Relaxed structures from a DFT study of a free-standing (010) film of 3 cation layers cut from θ (C2/m) Al2O3; indexed on a 11.8 × 2.9 × 5.6 Å cell, bare

They can include metastable forms, forms that only their symmetry keeps from distorting, and reference structures, such as a clean host or a free molecule. Many lattices were held, and may come from another functional. Learned potentials proposed many of the starting structures, and made any amorphous part.

A film (12 Al and 18 O atoms), relaxed in r2SCAN+rVV10:
30
Lattice="5.6099 0 0 2.7547 11.4199 0 0 0 18.9" pbc="T T F"
O 2.683 7.673 7.009
O 5.799 2.49 7.398
O 8.123 10.85 7.451
Al 0.61 0.872 7.706
Al 3.403 6.359 7.89
O 5.099 6.573 7.901
Al 2.489 9.152 7.864
O 3.337 4.48 8.277
O 2.177 0.374 8.443
Al 4.945 3.588 8.453
O 6.51 8.935 8.749
Al 6.155 7.147 9.111
Al 5.306 10.14 9.126
O 3.818 9.188 9.216
O 2.321 6.785 9.435
O 6.053 4.633 9.465
O 4.556 2.231 9.685
Al 3.069 1.278 9.774
Al 2.219 4.271 9.789
O 1.865 2.483 10.151
Al 3.429 7.83 10.447
O 6.198 11.044 10.457
O 5.037 6.938 10.623
Al 5.885 2.267 11.036
O 3.276 4.845 10.999
Al 4.972 5.06 11.01
Al 7.765 10.546 11.193
O 0.252 0.568 11.449
O 2.575 8.928 11.502
O 5.692 3.746 11.891

A film (12 Al and 18 O atoms), relaxed in r2SCAN+rVV10:
30
Lattice="5.6099 0 0 2.7547 11.4199 0 0 0 20" pbc="T T F"
O 0.636 1.742 7.019
O 4.054 3.767 7.726
Al 5.625 3.166 7.758
O 1.219 4.459 8.018
Al 0.536 0.577 8.258
O 7.368 7.754 8.419
O 7.458 10.959 8.562
Al 2.779 3.891 8.815
Al 6.955 6.128 8.8
O 4.769 11.336 8.963
Al 7.321 9.263 9.249
Al 3.639 0.887 9.441
O 5.36 1.879 9.433
O 2.538 2.339 9.689
O 2.607 5.308 9.884
O 5.751 6.096 10.117
O 5.819 9.064 10.311
O 2.997 9.525 10.567
Al 4.719 10.517 10.559
Al 1.036 2.14 10.751
O 3.588 0.068 11.037
Al 1.402 5.276 11.201
Al 5.578 7.513 11.185
O 0.9 0.445 11.438
O 0.99 3.65 11.581
Al 7.821 10.827 11.742
O 7.138 6.944 11.983
Al 2.733 8.237 12.242
O 4.303 7.636 12.275
O 7.722 9.661 12.981
